Relaxed surfaces of Ca2ZrO4 (Pmc21)

Miller indices refer to the conventional cell with roughly a = 3.3 Å, b = 11.6 Å, c = 9.7 Å. A slab's termination, or an adsorbate's site, needn't be the most stable one. Unless it was free, the lattice is the bulk crystal's, which may come from another functional.

A (010) slab (8 Ca, 16 O and 4 Zr atoms), relaxed in r2SCAN with the first 12 atoms held:
28
Lattice="3.2496 0 0 0 9.7819 0 0 0 25.9956" pbc="T T F"
Ca 1.625 4.13 11.264
O 1.625 8.958 11.288
Zr 0 0.652 11.513
Ca 0 7.183 11.717
O 1.625 1.947 11.979
O 0 5.06 12.485
O 0 0.169 13.51
O 1.625 6.838 14.017
Ca 0 2.292 14.278
Zr 0 5.543 14.482
O 1.625 4.067 14.708
Ca 1.625 9.021 14.732
O 1.625 4.719 7.713
O 0 7.497 8.079
Zr 0 5.595 8.602
Ca 1.625 2.491 8.729
Ca 1.625 8.697 8.914
O 0 0.759 9.366
O 0 3.659 9.718
O 1.625 6.238 10.124
O 1.625 1.347 15.872
O 0 8.55 16.278
O 0 5.65 16.63
Ca 1.625 3.806 17.082
Ca 1.625 7.382 17.267
Zr 0 0.704 17.394
O 0 2.606 17.916
O 1.625 9.61 18.283

A (010) slab (8 Ca, 16 O and 4 Zr atoms), relaxed in r2SCAN:
28
Lattice="3.2496 0 0 0 9.7819 0 0 0 25.5647" pbc="T T F"
O 0 0.399 7.604
O 1.625 6.758 8.184
Ca 0 2.274 8.358
O 1.625 4.11 8.417
Ca 1.625 9.085 8.464
Zr 0 5.599 8.593
O 1.625 1.567 10.052
O 0 8.673 10.386
O 0 5.541 10.512
Ca 1.625 3.84 11.184
Zr 0 0.717 11.317
Ca 1.625 7.321 11.508
O 0 2.623 12.272
O 1.625 0.215 12.489
O 1.625 5.106 13.075
O 0 7.514 13.293
Ca 1.625 2.43 14.056
Zr 0 5.608 14.248
Ca 1.625 8.731 14.381
O 0 0.65 15.053
O 0 3.782 15.179
O 1.625 6.458 15.513
Zr 0 0.708 16.972
Ca 1.625 4.194 17.101
O 1.625 9 17.148
Ca 0 7.165 17.207
O 1.625 1.867 17.381
O 0 5.29 17.96

A (001) slab (16 Ca, 32 O and 8 Zr atoms), relaxed in r2SCAN with the first 28 atoms held:
56
Lattice="3.2496 0 0 0 11.5699 0 0 0 33.4574" pbc="T T F"
O 0 2.366 12.401
Ca 1.625 9.909 12.594
Ca 1.625 4.051 12.731
O 1.625 7.495 12.668
O 0 5.272 13.661
O 1.625 0.297 13.793
Zr 0 7.269 14.144
Zr 0 1.457 14.267
O 0 9.316 14.26
O 1.625 2.865 14.92
O 1.625 6.804 15.439
Ca 0 4.504 15.784
Ca 1.625 10.349 15.87
O 0 0.612 16.166
O 0 9.204 17.292
Ca 1.625 1.661 17.485
O 1.625 4.075 17.558
Ca 1.625 7.519 17.622
O 0 6.298 18.552
O 1.625 11.273 18.684
Zr 0 4.301 19.035
O 0 2.254 19.151
Zr 0 10.113 19.158
O 1.625 8.705 19.811
O 1.625 4.766 20.33
Ca 0 7.066 20.675
Ca 1.625 1.221 20.761
O 0 10.958 21.056
O 0 9.136 7.627
Ca 1.625 7.642 7.809
O 1.625 3.965 7.894
Ca 1.625 1.761 8.044
O 0 6.363 8.695
O 1.625 11.326 8.94
Zr 0 4.412 9.125
Zr 0 10.088 9.347
O 0 2.236 9.43
O 1.625 8.713 10.045
O 1.625 4.897 10.551
Ca 0 7.023 10.867
Ca 1.625 1.153 11.068
O 0 10.959 11.328
O 0 2.361 22.227
Ca 1.625 9.957 22.333
Ca 1.625 4.018 22.419
O 1.625 7.6 22.516
O 0 5.342 23.242
O 1.625 0.388 23.563
Zr 0 7.286 23.934
Zr 0 1.529 24.161
O 0 9.319 24.182
O 1.625 3.049 24.75
O 1.625 6.578 25.195
Ca 0 4.632 25.292
Ca 1.625 10.563 25.426
O 0 0.404 25.817

A (011) slab (16 Ca, 32 O and 8 Zr atoms), relaxed in r2SCAN with the first 26 atoms held:
56
Lattice="3.2496 0 0 0 15.1509 0 0 0 30.3671" pbc="T T F"
Ca 0 3.718 11.746
Zr 0 0.548 12.279
O 0 11.029 12.47
O 1.625 5.191 12.824
Ca 1.625 12.682 12.8
O 0 7.61 12.864
O 1.625 1.739 12.968
Ca 1.625 9.439 13.427
O 0 14.21 13.689
Zr 0 5.972 14.098
O 0 4.135 15.018
O 1.625 11.961 14.98
Ca 1.625 2.602 15.096
O 0 9.482 15.252
O 1.625 6.453 15.387
Ca 1.625 14.461 15.586
O 0 1.103 15.932
Zr 0 11.381 16.09
Ca 1.625 8.408 16.592
O 0 13.252 16.994
Ca 0 4.919 17.135
O 1.625 3.11 17.534
O 1.625 10.727 17.498
Zr 0 1.613 17.944
O 0 8.076 18.091
O 1.625 0.422 18.331
O 1.625 6.036 7.611
Ca 1.625 11.698 7.668
O 0 13.077 7.81
O 0 3.327 7.973
O 0 9.955 8.411
Zr 0 5.198 8.527
Ca 1.625 8.199 8.489
Ca 1.625 2.326 9.036
O 0 7.057 9.661
Ca 0 13.707 9.779
O 1.625 4.502 10.09
O 1.625 11.93 10.144
Zr 0 10.463 10.464
O 0 1.675 10.575
O 1.625 9.257 10.822
Ca 1.625 6.913 11.245
O 1.625 14.552 11.359
Ca 1.625 13.131 18.54
O 1.625 5.727 18.695
Ca 0 9.852 19.355
Zr 0 6.861 19.785
O 0 1.999 20.086
O 0 13.973 20.148
Ca 1.625 3.963 20.23
O 1.625 8.105 20.35
O 1.625 11.508 20.523
Ca 1.625 0.48 20.633
O 0 5.214 20.921
Zr 0 12.621 21.53
O 1.625 13.405 22.454

A (010) slab (8 Ca, 16 O and 4 Zr atoms), relaxed in RPBE with the first 12 atoms held:
28
Lattice="3.3013 0 0 0 9.9792 0 0 0 26.2252" pbc="T T F"
Ca 1.651 4.23 11.347
O 1.651 9.118 11.382
Zr 0 0.663 11.597
Ca 0 7.313 11.722
O 1.651 1.966 11.964
O 0 5.215 12.584
O 0 0.226 13.641
O 1.651 6.956 14.261
Ca 0 2.323 14.503
Zr 0 5.652 14.628
O 1.651 4.129 14.843
Ca 1.651 9.219 14.878
O 1.651 4.861 7.705
O 0 7.645 8.112
Zr 0 5.71 8.603
Ca 1.651 2.536 8.818
Ca 1.651 8.866 8.936
O 0 0.773 9.42
O 0 3.764 9.754
O 1.651 6.355 10.168
O 1.651 1.366 16.057
O 0 8.754 16.471
O 0 5.762 16.805
Ca 1.651 3.877 17.289
Ca 1.651 7.525 17.407
Zr 0 0.72 17.623
O 0 2.655 18.113
O 1.651 9.85 18.521

A (010) slab with H added as an adsorbate (16 Ca, 1 H, 32 O and 8 Zr atoms, net moment 1 μB), relaxed in RPBE with the first 40 atoms held:
57
Lattice="6.6027 0 0 0 9.9792 0 0 0 26.2252" pbc="T T F"
O 1.651 4.861 6.455
O 4.952 4.861 6.455
O 0 7.645 6.862
O 3.301 7.645 6.862
Zr 0 5.71 7.353
Zr 3.301 5.71 7.353
Ca 1.651 2.536 7.568
Ca 4.952 2.536 7.568
Ca 1.651 8.866 7.686
Ca 4.952 8.866 7.686
O 0 0.773 8.17
O 3.301 0.773 8.17
O 0 3.764 8.504
O 3.301 3.764 8.504
O 1.651 6.355 8.918
O 4.952 6.355 8.918
Ca 1.651 4.23 10.097
Ca 4.952 4.23 10.097
O 1.651 9.118 10.132
O 4.952 9.118 10.132
Zr 0 0.663 10.347
Zr 3.301 0.663 10.347
Ca 0 7.313 10.472
Ca 3.301 7.313 10.472
O 1.651 1.966 10.714
O 4.952 1.966 10.714
O 0 5.215 11.334
O 3.301 5.215 11.334
O 0 0.226 12.391
O 3.301 0.226 12.391
O 1.651 6.956 13.011
O 4.952 6.956 13.011
Ca 0 2.323 13.253
Ca 3.301 2.323 13.253
Zr 0 5.652 13.378
Zr 3.301 5.652 13.378
O 1.651 4.129 13.593
O 4.952 4.129 13.593
Ca 1.651 9.219 13.628
Ca 4.952 9.219 13.628
O 1.742 1.376 14.849
O 4.858 1.378 14.849
O 0.001 8.809 15.283
O 3.301 8.766 15.299
O 0 5.769 15.526
O 3.301 5.755 15.523
Ca 1.625 4.037 16.06
Ca 4.978 4.034 16.058
Zr 3.304 0.619 16.304
Ca 1.63 7.505 16.288
Ca 4.973 7.502 16.279
Zr 0.003 0.749 16.411
O 0.001 2.715 16.764
O 3.301 2.753 17.12
O 1.663 9.956 17.32
O 4.944 9.954 17.318
H 3.296 2.765 18.09
